Relaxed structures: I4/mmm CaO2(001) on Fd-3m C(100)

5 cells of CaO2(001) on 8 of C(100), with [2-10] along [001]; the film is strained by −2.8% and −2.8% in the plane and +2.9% along its normal. The learned potential PET-MAD placed the film on the substrate, for up to three pairs of terminations. DFT then relaxed up to 6 Å on each side of the interface, with the rest of the substrate held and the rest of the film rigid, and the same atoms of each slab alone.

The interface (128 C, 30 Ca, 16 H and 60 O atoms), relaxed in r2SCAN+rVV10:
234
Lattice="5.0329 5.0329 0 -5.0329 5.0329 0 0 0 50.4" pbc="T T F"
H -0.246 1.26 7.593
H -2.762 3.776 7.593
H -0.246 3.776 7.593
H 2.271 3.776 7.593
H -2.762 6.293 7.593
H -0.246 6.293 7.593
H 2.271 6.293 7.593
H -0.246 8.809 7.593
H 1.155 1.256 8.359
H -1.362 3.772 8.359
H 1.155 3.772 8.359
H 3.671 3.772 8.359
H -1.362 6.288 8.359
H 1.155 6.288 8.359
H 3.671 6.288 8.359
H 1.154 8.805 8.359
C 0.149 1.259 8.611
C -2.368 3.776 8.611
C 0.149 3.776 8.611
C 2.665 3.776 8.611
C -2.368 6.292 8.611
C 0.148 6.292 8.611
C 2.665 6.292 8.611
C 0.148 8.808 8.611
C -0.005 2.517 9.445
C 2.511 2.517 9.445
C -2.522 5.034 9.445
C -0.005 5.034 9.445
C 2.511 5.034 9.445
C 5.028 5.034 9.445
C -0.005 7.55 9.445
C 2.511 7.55 9.445
C -1.26 2.517 10.345
C 1.257 2.517 10.345
C -3.776 5.033 10.345
C -1.26 5.033 10.345
C 1.256 5.033 10.345
C 3.773 5.033 10.345
C -1.26 7.55 10.345
C 1.256 7.55 10.345
C -1.258 1.258 11.228
C 1.259 1.258 11.228
C -3.774 3.775 11.228
C -1.258 3.775 11.228
C 1.259 3.775 11.228
C 3.775 3.774 11.228
C -1.258 6.291 11.228
C 1.259 6.291 11.228
C 0 1.258 12.116
C -2.517 3.774 12.116
C 0 3.774 12.116
C 2.516 3.774 12.116
C -2.517 6.291 12.116
C 0 6.291 12.116
C 2.516 6.291 12.116
C 0 8.807 12.116
C 0 0 13.002
C -2.517 2.517 13.002
C 0 2.517 13.002
C 2.517 2.517 13.002
C -2.517 5.033 13.002
C 0 5.033 13.002
C 2.517 5.033 13.002
C 0 7.549 13.002
C -1.258 2.517 13.891
C 1.258 2.517 13.891
C -3.775 5.033 13.891
C -1.258 5.033 13.891
C 1.258 5.033 13.891
C 3.775 5.033 13.891
C -1.258 7.549 13.891
C 1.258 7.549 13.891
C -1.258 1.258 14.781
C 1.258 1.258 14.781
C -3.775 3.775 14.781
C -1.258 3.775 14.781
C 1.258 3.775 14.781
C 3.775 3.775 14.781
C -1.258 6.291 14.781
C 1.258 6.291 14.781
C 0 1.258 15.671
C -2.517 3.775 15.671
C 0 3.775 15.671
C 2.517 3.775 15.671
C -2.517 6.291 15.671
C 0 6.291 15.671
C 2.517 6.291 15.671
C 0 8.808 15.671
C 0 0 16.56
C -2.517 2.517 16.56
C 0 2.517 16.56
C 2.517 2.517 16.56
C -2.517 5.033 16.56
C 0 5.033 16.56
C 2.517 5.033 16.56
C 0 7.549 16.56
C -1.258 2.517 17.45
C 1.258 2.517 17.45
C -3.775 5.033 17.45
C -1.258 5.033 17.45
C 1.258 5.033 17.45
C 3.775 5.033 17.45
C -1.258 7.549 17.45
C 1.258 7.549 17.45
C -3.76 3.775 18.339
C -1.269 3.775 18.335
C 1.271 3.775 18.334
C 3.758 3.775 18.339
C -3.763 6.285 18.341
C -1.269 6.296 18.343
C 1.272 6.297 18.341
C 3.762 6.285 18.342
C 0.006 1.246 19.174
C 0.001 3.774 19.157
C 0.007 6.303 19.177
C 0.004 8.807 19.165
C -2.511 3.774 19.299
C 2.509 3.774 19.298
C -2.518 6.287 19.297
C 2.514 6.293 19.299
C -0.002 2.512 19.99
C 0.001 5.035 19.994
C -0.022 7.584 20.022
C -0.021 10.031 20.019
C -2.503 2.516 20.239
C 2.51 2.509 20.234
C -2.502 5.033 20.241
C 2.51 5.037 20.235
C -1.161 2.509 21.038
C 1.165 2.507 21.041
C -1.159 5.037 21.045
C 1.164 5.038 21.048
C 3.846 5.014 21.032
C -1.19 7.564 21.039
C -3.814 5.011 21.09
C 1.214 7.57 21.084
C -0.702 1.241 21.712
C 0.688 1.243 21.712
C -0.705 3.77 21.74
C 0.675 3.772 21.713
C -0.693 6.307 21.713
C 0.689 6.306 21.726
C 0.793 8.803 21.729
C -0.935 8.81 21.909
O 3.531 3.792 23.078
O 2.104 7.787 23.828
O 0.181 1.594 24.093
O 1.159 4.766 24.137
O -1.852 5.713 24.07
Ca -0.781 3.699 24.775
Ca 3.262 5.575 24.827
Ca 2.309 2.728 24.862
Ca 0.192 6.739 25.013
Ca -3.827 4.724 25.141
O 2.263 7.689 25.305
O 0.245 1.761 25.59
O 1.221 4.692 25.631
O -1.775 5.685 25.574
O -0.749 8.725 25.601
O 2.173 2.636 27.486
O -0.844 3.694 27.488
O -3.752 4.692 27.498
O 3.192 5.786 27.484
O 0.248 6.688 27.49
Ca -0.813 8.731 27.907
Ca 1.218 4.682 28.21
Ca 0.191 1.677 28.258
Ca -1.791 5.72 28.323
Ca 2.214 7.719 28.42
O 2.221 2.686 28.985
O -0.799 3.693 28.985
O -3.818 4.699 28.985
O 3.228 5.706 28.985
O 0.208 6.712 28.985
O 0.206 1.68 30.884
O 1.213 4.7 30.884
O -1.807 5.706 30.884
O 2.219 7.719 30.884
O -0.801 8.726 30.884
Ca 2.221 2.688 31.639
Ca -0.799 3.694 31.639
Ca -3.819 4.701 31.639
Ca 3.227 5.707 31.639
Ca 0.207 6.714 31.639
O 0.208 1.679 32.397
O 1.215 4.699 32.397
O -1.805 5.706 32.397
O 2.221 7.719 32.397
O -0.798 8.726 32.397
O 2.219 2.687 34.296
O -0.801 3.693 34.296
O -3.82 4.7 34.296
O 3.226 5.706 34.296
O 0.206 6.713 34.296
Ca 0.207 1.681 35.051
Ca 1.214 4.701 35.051
Ca -1.806 5.707 35.051
Ca 2.221 7.721 35.051
Ca -0.799 8.727 35.051
O 2.221 2.686 35.809
O -0.799 3.693 35.809
O -3.818 4.699 35.809
O 3.228 5.706 35.809
O 0.208 6.712 35.809
O 0.206 1.68 37.708
O 1.213 4.7 37.708
O -1.807 5.706 37.708
O 2.219 7.719 37.708
O -0.801 8.726 37.708
Ca 2.218 2.689 38.447
Ca -0.802 3.695 38.447
Ca -3.822 4.702 38.447
Ca 3.224 5.708 38.447
Ca 0.205 6.715 38.447
O 0.206 1.684 39.214
O 1.212 4.703 39.214
O -1.808 5.71 39.214
O 2.219 7.723 39.214
O -0.801 8.73 39.214
O 2.219 2.678 41.144
O -0.801 3.685 41.144
O -3.82 4.691 41.144
O 3.226 5.698 41.144
O 0.206 6.704 41.144
Ca 0.208 1.673 41.843
Ca 1.214 4.693 41.843
Ca -1.806 5.7 41.843
Ca 2.221 7.713 41.843
Ca -0.799 8.72 41.843
O 2.223 2.678 42.659
O -0.797 3.684 42.659
O -3.817 4.691 42.659
O 3.229 5.697 42.659
O 0.21 6.704 42.659

The strained slab of I4/mmm CaO2(001) alone (30 Ca and 60 O atoms), relaxed in r2SCAN+rVV10:
90
Lattice="5.0329 5.0329 0 -5.0329 5.0329 0 0 0 32" pbc="T T F"
O 0.253 1.652 6.718
O 1.26 4.671 6.718
O -1.76 5.678 6.718
O 2.266 7.691 6.718
O -0.754 8.698 6.718
Ca 2.266 2.658 7.52
Ca -0.754 3.664 7.52
Ca -3.773 4.671 7.52
Ca 3.273 5.678 7.52
Ca 0.253 6.684 7.52
O 0.253 1.651 8.227
O 1.26 4.671 8.227
O -1.76 5.678 8.227
O 2.266 7.691 8.227
O -0.754 8.697 8.227
O 2.266 2.662 10.14
O -0.754 3.668 10.14
O -3.774 4.675 10.14
O 3.273 5.682 10.14
O 0.253 6.688 10.14
Ca 0.253 1.655 10.878
Ca 1.26 4.675 10.878
Ca -1.76 5.681 10.878
Ca 2.266 7.694 10.878
Ca -0.753 8.701 10.878
O 2.267 2.661 11.639
O -0.753 3.667 11.639
O -3.773 4.674 11.639
O 3.273 5.68 11.639
O 0.253 6.687 11.639
O 0.251 1.655 13.537
O 1.258 4.674 13.537
O -1.762 5.681 13.537
O 2.265 7.694 13.537
O -0.755 8.701 13.537
Ca 2.266 2.662 14.293
Ca -0.754 3.669 14.293
Ca -3.773 4.675 14.293
Ca 3.273 5.682 14.293
Ca 0.253 6.689 14.293
O 0.254 1.654 15.051
O 1.26 4.674 15.051
O -1.76 5.68 15.051
O 2.267 7.694 15.051
O -0.753 8.7 15.051
O 2.265 2.661 16.949
O -0.755 3.668 16.949
O -3.775 4.674 16.949
O 3.271 5.681 16.949
O 0.251 6.687 16.949
Ca 0.253 1.656 17.705
Ca 1.259 4.675 17.705
Ca -1.76 5.682 17.705
Ca 2.266 7.695 17.705
Ca -0.754 8.702 17.705
O 2.267 2.661 18.463
O -0.753 3.667 18.463
O -3.773 4.674 18.463
O 3.273 5.68 18.463
O 0.253 6.687 18.463
O 0.251 1.655 20.361
O 1.258 4.674 20.361
O -1.762 5.681 20.361
O 2.265 7.694 20.361
O -0.755 8.701 20.361
Ca 2.263 2.663 21.101
Ca -0.757 3.67 21.101
Ca -3.776 4.677 21.101
Ca 3.27 5.683 21.101
Ca 0.25 6.69 21.101
O 0.251 1.658 21.868
O 1.257 4.678 21.868
O -1.762 5.685 21.868
O 2.264 7.698 21.868
O -0.756 8.704 21.868
O 2.265 2.653 23.797
O -0.755 3.659 23.797
O -3.775 4.666 23.797
O 3.271 5.673 23.797
O 0.251 6.679 23.797
Ca 0.253 1.648 24.496
Ca 1.26 4.668 24.496
Ca -1.76 5.674 24.496
Ca 2.266 7.688 24.496
Ca -0.754 8.694 24.496
O 2.268 2.652 25.313
O -0.751 3.659 25.313
O -3.771 4.665 25.313
O 3.275 5.672 25.313
O 0.255 6.679 25.313
